Relaxed point defects in Cd2CuTlS4 (Pmn21)

Each is one defect in a periodic cell, named by the atoms that it adds and removes. Nearby atoms may have rearranged, and its site needn't be the most stable one. Unless it was free, the lattice is the bulk crystal's, which may come from another functional.

One Cd vacancy (Cd15Cu8S32Tl8, net moment 1.1 μB), relaxed in r2SCAN+rVV10:
63
Lattice="8.0862 7.0055 -6.6205 8.0862 -7.0055 -6.6205 -8.0862 -7.0055 -6.6205" pbc="T T T"
S 10.309 -4.74 -17.502
S 5.923 -4.74 -17.32
Tl 8.205 -5.783 -16.627
Cu 4.064 -5.836 -16.546
S 4.045 -5.844 -14.255
S 8.08 -6.02 -14.039
S 1.853 -2.282 -13.99
S 6.177 -2.273 -13.988
S 9.925 -2.279 -14.049
S 1.826 -9.463 -13.937
Cu 0.06 -8.234 -13.282
Tl 3.917 -8.238 -13.27
Cu 8.069 -1.202 -13.252
Tl 4.004 -0.992 -13.284
Cd 2.039 -4.699 -13.234
Cd 6.068 -4.71 -13.232
Cd 10.077 -4.695 -13.246
Tl 12.109 -1.161 -13.246
S 0.004 -8.202 -10.962
S -0.022 -1.183 -10.962
S 8.109 -1.211 -10.954
S 4.031 -7.983 -10.689
S -2.19 -4.718 -10.683
S 2.188 -4.726 -10.683
S 5.943 -4.745 -10.687
S 10.266 -4.73 -10.727
S 4.049 -0.976 -10.687
S 12.096 -1.001 -10.675
S 5.897 2.271 -10.703
S 10.286 2.281 -10.695
Cd 2.045 -9.417 -9.992
Cd 2.014 -2.288 -9.952
Cd -2.019 -9.332 -9.915
Tl 0 -5.868 -9.915
Cu -4.056 -5.8 -9.852
Cu 4.065 -5.814 -9.925
Cd -2.028 -2.284 -9.892
Cd 6.059 -2.32 -9.938
Tl 8.087 1.145 -9.946
Cu 3.978 1.224 -9.947
Tl 8.122 -5.867 -9.778
Cd 10.099 -2.348 -9.809
S 4.072 -5.803 -7.629
S -4.22 -5.697 -7.618
S 4.04 1.197 -7.65
S -1.886 -2.274 -7.355
S 1.846 -2.274 -7.396
S 6.231 -2.291 -7.387
S 8.094 0.967 -7.367
S 6.232 4.738 -7.403
S -0.026 -6.016 -7.346
S 8.27 -5.959 -7.284
Cd -2.131 -4.723 -6.66
Cu 8.07 5.9 -6.655
Cd 2.022 -4.694 -6.622
Cd 6.185 -4.75 -6.628
Cu -0.017 -1.164 -6.622
Tl 4.045 -1.16 -6.612
Cd 6.072 2.315 -6.61
S 0.01 -1.17 -4.332
S 4.048 -0.962 -4.04
Cd -2.028 -2.301 -3.341
Cd 2.021 -2.306 -3.289
